Relaxed point defects in Sr15B4N14 (P4)

Each is one defect in a periodic cell, named by the atoms that it adds and removes. Nearby atoms may have rearranged, and its site needn't be the most stable one. Unless it was free, the lattice is the bulk crystal's, which may come from another functional.

One N vacancy (B8N27Sr30, net moment 1 μB), relaxed in r2SCAN:
65
Lattice="0 8.5564 -8.3828 8.5564 0 -8.3828 0 -8.5564 -8.3828" pbc="T T T"
N 6.842 -3.431 -19.59
N 5.126 1.714 -19.59
Sr 5.903 -0.886 -19.189
Sr 7.671 2.653 -19.189
N 4.278 -4.278 -16.758
Sr 6.843 -3.384 -16.771
N 5.951 -0.86 -16.835
Sr 5.173 1.714 -16.771
N 7.697 2.605 -16.835
N 4.278 4.278 -16.758
N 7.703 -6.005 -16.739
Sr 3.427 -1.707 -16.712
Sr 0 0 -16.722
N 2.552 0.854 -16.739
Sr 6.85 5.13 -16.712
Sr 4.278 -4.278 -14.359
Sr 6.136 -0.811 -14.361
Sr 7.745 2.42 -14.361
Sr 4.278 4.278 -14.359
Sr 7.689 -5.881 -14.349
Sr 0.867 -2.675 -14.349
Sr 2.675 0.867 -14.349
Sr 5.881 7.689 -14.349
N 5.174 -6.837 -13.905
N 6.829 -3.432 -13.914
N 3.382 -1.719 -13.905
N 5.124 1.728 -13.914
N 1.719 3.382 -13.905
N 6.837 5.174 -13.905
B 5.151 -6.842 -12.559
B 1.717 -5.157 -12.568
B 6.839 -3.4 -12.568
B 3.405 -1.715 -12.559
B 5.157 1.717 -12.568
B 1.715 3.405 -12.559
B 6.842 5.151 -12.559
B 3.4 6.839 -12.568
N 1.703 -5.171 -11.217
N 6.853 -3.385 -11.217
N 3.431 -1.714 -11.207
N 5.171 1.703 -11.217
N 1.714 3.431 -11.207
N 3.385 6.853 -11.217
Sr 2.613 -7.68 -10.753
Sr 4.278 -4.278 -10.759
Sr 0.886 -2.653 -10.806
Sr 5.943 -0.876 -10.753
Sr 2.653 0.886 -10.806
Sr 7.68 2.613 -10.753
Sr 4.278 4.278 -10.759
Sr 0.876 5.943 -10.753
N 0.86 -2.605 -8.453
N 2.605 0.86 -8.453
Sr 3.384 -1.714 -8.388
N 6.005 -0.854 -8.356
Sr 0 0 -8.357
Sr 1.714 3.384 -8.388
N 0.854 6.005 -8.356
Sr 1.707 -5.13 -8.329
Sr 5.13 1.707 -8.329
Sr 0.811 -2.42 -5.979
Sr 2.42 0.811 -5.979
N 0 0 -5.896
N 3.432 -1.728 -5.531
N 1.728 3.432 -5.531
